Relaxed point defects in Ba2RhCu (P63/mmc)

Each is one defect in a periodic cell, named by the atoms that it adds and removes. Nearby atoms may have rearranged, and its site needn't be the most stable one. Unless it was free, the lattice is the bulk crystal's, which may come from another functional.

One Ba vacancy (Ba27Cu14Rh14, net moment 0.2 μB), relaxed in r2SCAN+rVV10:
55
Lattice="-8.7392 -7.5684 0 10.924 -3.7842 0 0 0 16.6607" pbc="T T T"
Ba 0.005 -10.089 2.068
Ba -6.559 -6.303 2.068
Ba -2.184 -6.314 2.054
Ba 2.184 -6.313 2.068
Ba 6.548 -6.304 2.054
Ba 0.006 -2.519 2.054
Ba 4.37 -2.523 2.064
Rh -2.187 -8.828 4.095
Rh 2.185 -8.83 4.12
Cu -4.376 -7.569 4.091
Cu -0.001 -7.569 4.104
Cu 4.37 -7.567 4.104
Rh -4.373 -5.046 4.083
Rh 0.002 -5.048 4.083
Rh 4.372 -5.045 4.095
Rh 8.74 -5.042 4.083
Cu -2.185 -3.784 4.068
Cu 2.189 -3.789 4.091
Cu 6.557 -3.778 4.091
Rh 2.184 -1.264 4.095
Cu 0.001 -0.001 4.104
Ba 0.002 -10.087 6.129
Ba -6.559 -6.307 6.129
Ba -2.209 -6.295 6.111
Ba 2.187 -6.311 6.129
Ba 6.577 -6.292 6.111
Ba 0.001 -2.55 6.111
Ba 4.37 -2.523 6.131
Ba -2.092 -8.843 10.396
Ba 0.043 -5.12 10.386
Ba 4.311 -5.119 10.396
Ba -4.455 -5.045 10.386
Ba 8.782 -4.972 10.386
Ba 2.15 -1.174 10.396
Cu -2.185 -3.784 12.35
Cu 2.182 -11.274 12.421
Cu -4.324 -7.577 12.423
Cu 0.069 -7.605 12.421
Cu 4.303 -7.61 12.421
Rh -2.13 -6.319 12.378
Rh 6.517 -6.349 12.378
Cu 6.524 -3.819 12.423
Cu 2.17 -3.741 12.423
Rh -0.017 -2.469 12.378
Rh 4.37 -2.523 12.391
Rh -0.051 -10.119 12.521
Rh -6.505 -6.337 12.521
Rh 2.186 -6.249 12.521
Ba -2.163 -8.847 14.449
Ba 2.185 -8.83 14.439
Ba 4.343 -5.056 14.449
Ba -4.366 -5.046 14.429
Ba -0.001 -5.042 14.429
Ba 8.737 -5.048 14.429
Ba 2.189 -1.234 14.449

One Rh vacancy (Ba28Cu14Rh13, net moment 1 μB), relaxed in r2SCAN+rVV10:
55
Lattice="-8.7392 -7.5684 0 10.924 -3.7842 0 0 0 16.6607" pbc="T T T"
Ba -2.185 -6.301 2.106
Ba 6.56 -6.31 2.106
Ba -0.006 -2.526 2.106
Ba 4.37 -2.523 2.111
Ba -0.042 -10.116 2.163
Ba -6.512 -6.33 2.163
Ba 2.184 -6.259 2.163
Rh -2.168 -8.871 4.165
Cu -4.313 -7.582 4.165
Cu -0.11 -7.497 4.165
Cu 4.487 -7.509 4.165
Rh -4.353 -5.057 4.165
Rh 8.721 -5.055 4.165
Rh 0.001 -5.025 4.165
Rh 4.325 -5.039 4.165
Cu -2.185 -3.784 4.165
Cu 6.514 -3.827 4.165
Cu 2.168 -3.728 4.165
Rh 2.212 -1.226 4.165
Cu -0.007 -0.131 4.165
Ba -0.042 -10.116 6.167
Ba -6.512 -6.33 6.167
Ba -2.185 -6.301 6.225
Ba 2.184 -6.259 6.167
Ba 6.56 -6.31 6.225
Ba -0.006 -2.526 6.225
Ba 4.37 -2.523 6.219
Ba -2.184 -8.831 10.465
Ba 2.185 -8.83 10.452
Ba -4.371 -5.046 10.466
Ba 0.001 -5.046 10.466
Ba 4.368 -5.046 10.465
Ba 8.739 -5.044 10.466
Ba 2.185 -1.26 10.465
Cu 2.185 -11.347 12.496
Rh 0.002 -10.089 12.496
Cu -4.368 -7.568 12.496
Cu 0.004 -7.571 12.496
Cu 4.365 -7.571 12.496
Rh -6.557 -6.306 12.496
Rh -2.182 -6.309 12.496
Rh 2.185 -6.31 12.496
Rh 6.551 -6.308 12.496
Cu -2.185 -3.784 12.496
Cu 2.184 -3.783 12.496
Cu 6.554 -3.785 12.496
Rh 0.001 -2.519 12.496
Rh 4.37 -2.523 12.496
Ba -2.184 -8.831 14.526
Ba 2.185 -8.83 14.539
Ba -4.371 -5.046 14.525
Ba 0.001 -5.046 14.525
Ba 4.368 -5.046 14.526
Ba 8.739 -5.044 14.525
Ba 2.185 -1.26 14.526

One Cu vacancy (Ba28Cu13Rh14, net moment 0.8 μB), relaxed in r2SCAN+rVV10:
55
Lattice="-8.7392 -7.5684 0 10.924 -3.7842 0 0 0 16.6607" pbc="T T T"
Ba -2.185 -6.307 2.102
Ba 2.171 -6.293 2.12
Ba 6.549 -6.326 2.12
Ba 4.388 -2.518 2.12
Ba 0.09 -10.14 2.24
Ba -6.642 -6.36 2.24
Ba -0.002 -2.42 2.24
Rh -2.149 -8.837 4.165
Rh 2.17 -8.637 4.165
Cu -4.286 -7.567 4.165
Cu -0.043 -7.496 4.165
Cu 4.392 -7.528 4.165
Rh 8.58 -5.155 4.165
Rh -4.394 -5.073 4.165
Rh -0.012 -5.011 4.165
Rh 4.37 -5.046 4.165
Cu -2.226 -3.857 4.165
Cu 2.209 -3.823 4.165
Cu 6.509 -3.785 4.165
Rh 2.36 -1.345 4.165
Ba 0.09 -10.14 6.09
Ba -6.642 -6.36 6.09
Ba -0.002 -2.42 6.09
Ba -2.185 -6.307 6.229
Ba 2.171 -6.293 6.21
Ba 6.549 -6.326 6.21
Ba 4.388 -2.518 6.21
Ba -2.174 -8.837 10.463
Ba 2.181 -8.835 10.459
Ba -4.382 -5.051 10.463
Ba 0.001 -5.032 10.463
Ba 4.37 -5.046 10.47
Ba 8.746 -5.046 10.459
Ba 2.182 -1.256 10.459
Rh 0 -10.085 12.496
Cu -4.363 -7.575 12.496
Cu 0.002 -7.56 12.496
Cu 4.362 -7.572 12.496
Rh -6.55 -6.31 12.496
Rh -2.185 -6.307 12.496
Rh 2.185 -6.298 12.496
Rh 6.547 -6.312 12.496
Cu -2.193 -3.786 12.496
Cu 2.185 -3.776 12.496
Cu 6.562 -3.789 12.496
Rh -0.005 -2.525 12.496
Rh 4.377 -2.527 12.496
Cu 0 0 12.496
Ba -2.174 -8.837 14.528
Ba 2.181 -8.835 14.532
Ba -4.382 -5.051 14.528
Ba 0.001 -5.032 14.528
Ba 4.37 -5.046 14.521
Ba 8.746 -5.046 14.532
Ba 2.182 -1.256 14.532
